Relaxed structures: I41/amd WB(001) on Pmmn Cu3Sn(001)

7 cells of WB(001) on 3 of Cu3Sn(001), with [1-20] along [110]; the film is strained by +4.2% and −1.5% in the plane and −0.8% along its normal. The learned potential PET-MAD placed the film on the substrate, for up to three pairs of terminations. DFT then relaxed up to 6 Å on each side of the interface, with the rest of the substrate held and the rest of the film rigid, and the same atoms of each slab alone.

The interface (42 B, 54 Cu, 18 Sn and 42 W atoms), relaxed in r2SCAN+rVV10:
156
Lattice="4.282 5.4595 0 -8.5639 5.4595 0 0 0 40.32" pbc="T T F"
Sn -6.424 5.46 7.445
Sn -2.142 5.46 7.445
Sn 2.14 5.46 7.445
Cu -2.141 2.728 7.848
Cu 2.141 2.729 7.848
Cu -2.141 8.188 7.848
Cu 0.002 1.388 8.368
Cu -4.282 4.071 8.371
Cu 0 4.071 8.371
Cu -4.28 6.847 8.368
Cu 0.002 6.847 8.368
Cu -4.282 9.53 8.371
Cu -6.423 4.147 9.892
Cu -2.141 4.147 9.892
Cu 2.141 4.147 9.892
Cu -6.423 6.771 9.892
Cu -2.141 6.771 9.892
Cu 2.141 6.772 9.892
Cu -0.001 0.001 10.513
Cu -4.283 5.46 10.513
Cu -0.001 5.46 10.513
Sn -4.28 2.73 10.747
Sn 0.002 2.73 10.747
Sn -4.28 8.189 10.747
Sn -6.423 5.459 12.25
Sn -2.141 5.46 12.25
Sn 2.141 5.46 12.25
Cu -2.141 2.73 12.436
Cu 2.141 2.73 12.436
Cu -2.141 8.189 12.436
Cu 0 1.378 13.129
Cu -4.282 4.081 13.129
Cu 0 4.081 13.129
Cu -4.282 6.838 13.129
Cu 0 6.838 13.129
Cu -4.282 9.541 13.129
Cu -6.423 4.108 14.614
Cu -2.141 4.108 14.614
Cu 2.141 4.108 14.614
Cu -6.423 6.811 14.614
Cu -2.141 6.811 14.614
Cu 2.141 6.811 14.614
Cu -8.529 5.46 15.271
Cu -4.273 5.458 15.319
Cu -0.023 5.459 15.278
Sn -4.301 2.746 15.509
Sn 0.005 2.742 15.511
Sn -4.25 8.166 15.566
Sn 2.158 5.515 16.907
Sn -6.403 5.389 17.104
Sn -2.136 5.573 17.095
Cu -2.081 2.783 17.369
Cu -6.422 8.184 17.363
Cu 0.093 6.826 17.742
Cu 0.009 1.307 17.785
Cu -4.193 4.14 17.804
Cu -0.001 4.236 17.776
Cu -4.331 9.642 17.786
Cu -4.322 6.729 17.949
Cu -2.215 8.197 17.918
Cu 2.05 4.485 19.323
Cu -6.522 6.716 19.597
Cu -2.247 4.14 19.675
Sn -0.004 2.816 19.897
Sn -0.311 8.114 19.86
Cu 4.104 5.557 20.05
Sn -4.449 8.326 19.955
Cu -2.232 1.484 20.108
Cu -6.596 4.266 20.134
Cu 0.005 5.504 20.129
Cu -2.418 6.601 20.106
Cu -4.461 5.369 20.182
B -2.968 4.959 21.719
B -6.059 5.753 21.721
B -0.547 1.041 21.913
B 0.06 4.217 21.911
B 0.69 7.307 21.882
B -2.38 8.087 21.869
B -5.459 8.865 22.008
W 1.292 2.206 22.344
W -1.772 3.043 22.345
W 1.917 5.325 22.291
W -4.822 3.794 22.389
W -1.172 6.147 22.4
W -4.225 6.925 22.392
W -3.605 10.035 22.412
W -0.557 1.069 24.195
W 0.081 4.174 24.188
W -2.994 4.963 24.155
W -6.046 5.744 24.164
W 0.694 7.299 24.177
W -2.379 8.083 24.196
W -5.446 8.86 24.224
B 1.287 2.223 24.835
B -1.763 3.022 24.827
B -4.824 3.791 24.834
B 1.905 5.349 24.826
B -1.15 6.132 24.837
B -4.213 6.915 24.84
B -3.606 10.036 24.843
B -0.237 2.623 25.893
B -3.29 3.402 25.881
B -6.353 4.189 25.889
B 3.429 4.968 25.907
B 0.38 5.743 25.892
B -2.683 6.517 25.89
B -5.747 7.298 25.899
W -2.072 1.459 26.581
W 1.59 3.793 26.59
W -1.46 4.575 26.568
W -4.519 5.351 26.572
W -7.577 6.129 26.577
W -0.846 7.694 26.572
W -3.902 8.471 26.585
W -0.236 2.623 28.339
W -3.295 3.403 28.339
W -6.353 4.183 28.339
W 3.434 4.963 28.339
W 0.376 5.743 28.339
W -2.683 6.522 28.339
W -5.742 7.302 28.339
B -2.072 1.455 29.024
B 1.598 3.795 29.024
B -1.46 4.575 29.024
B -4.519 5.354 29.024
B -7.577 6.134 29.024
B -0.849 7.694 29.024
B -3.907 8.474 29.024
B 1.292 2.234 30.109
B -1.766 3.014 30.109
B -4.825 3.794 30.109
B 1.904 5.354 30.109
B -1.154 6.134 30.109
B -4.213 6.914 30.109
B -3.601 10.033 30.109
W -0.541 1.064 30.734
W 0.071 4.184 30.734
W -2.988 4.964 30.734
W -6.047 5.744 30.734
W 0.682 7.303 30.734
W -2.376 8.083 30.734
W -5.435 8.863 30.734
W 1.291 2.233 32.539
W -1.768 3.013 32.539
W -4.826 3.792 32.539
W 1.903 5.352 32.539
W -1.156 6.132 32.539
W -4.214 6.912 32.539
W -3.603 10.032 32.539
B -0.543 1.062 33.022
B 0.069 4.182 33.022
B -2.99 4.962 33.022
B -6.048 5.742 33.022
B 0.681 7.302 33.022
B -2.378 8.081 33.022
B -5.436 8.861 33.022

The strained slab of I41/amd WB(001) alone (42 B and 42 W atoms), relaxed in r2SCAN+rVV10:
84
Lattice="4.282 5.4595 0 -8.5639 5.4595 0 0 0 25.6" pbc="T T F"
B -0.507 1.107 7.26
B 0.105 4.226 7.26
B -2.954 5.006 7.26
B -6.013 5.786 7.261
B 0.716 7.346 7.261
B -2.342 8.126 7.261
B -5.401 8.906 7.261
W 1.328 2.276 7.717
W -1.73 3.056 7.717
W -4.789 3.836 7.717
W 1.94 5.396 7.717
W -1.119 6.176 7.717
W -4.177 6.956 7.718
W -3.566 10.076 7.717
W -0.507 1.107 9.53
W 0.104 4.226 9.53
W -2.954 5.006 9.53
W -6.013 5.786 9.53
W 0.716 7.346 9.53
W -2.342 8.126 9.53
W -5.401 8.906 9.53
B 1.328 2.277 10.167
B -1.73 3.056 10.167
B -4.789 3.836 10.167
B 1.94 5.396 10.167
B -1.119 6.176 10.167
B -4.177 6.956 10.167
B -3.566 10.076 10.167
B -0.201 2.667 11.243
B -3.26 3.446 11.243
B -6.318 4.226 11.243
B 3.469 5.006 11.243
B 0.411 5.786 11.243
B -2.648 6.566 11.243
B -5.706 7.346 11.243
W -2.036 1.496 11.917
W 1.634 3.836 11.917
W -1.424 4.616 11.917
W -4.483 5.396 11.917
W -7.541 6.176 11.917
W -0.813 7.736 11.917
W -3.871 8.516 11.917
W -0.201 2.667 13.676
W -3.26 3.447 13.676
W -6.318 4.227 13.676
W 3.469 5.007 13.676
W 0.41 5.787 13.676
W -2.648 6.566 13.676
W -5.707 7.346 13.676
B -2.037 1.499 14.362
B 1.633 3.838 14.362
B -1.425 4.619 14.362
B -4.484 5.398 14.362
B -7.543 6.178 14.362
B -0.814 7.738 14.362
B -3.872 8.518 14.362
B 1.327 2.278 15.446
B -1.731 3.058 15.446
B -4.79 3.838 15.446
B 1.939 5.398 15.446
B -1.12 6.178 15.446
B -4.178 6.958 15.446
B -3.566 10.077 15.446
W -0.506 1.108 16.071
W 0.105 4.228 16.071
W -2.953 5.008 16.071
W -6.012 5.787 16.071
W 0.717 7.347 16.071
W -2.341 8.127 16.071
W -5.4 8.907 16.071
W 1.326 2.277 17.876
W -1.733 3.057 17.876
W -4.791 3.836 17.876
W 1.938 5.396 17.876
W -1.121 6.176 17.876
W -4.179 6.956 17.876
W -3.568 10.076 17.876
B -0.508 1.106 18.359
B 0.104 4.226 18.359
B -2.955 5.006 18.359
B -6.013 5.786 18.359
B 0.716 7.345 18.359
B -2.343 8.125 18.359
B -5.402 8.905 18.359
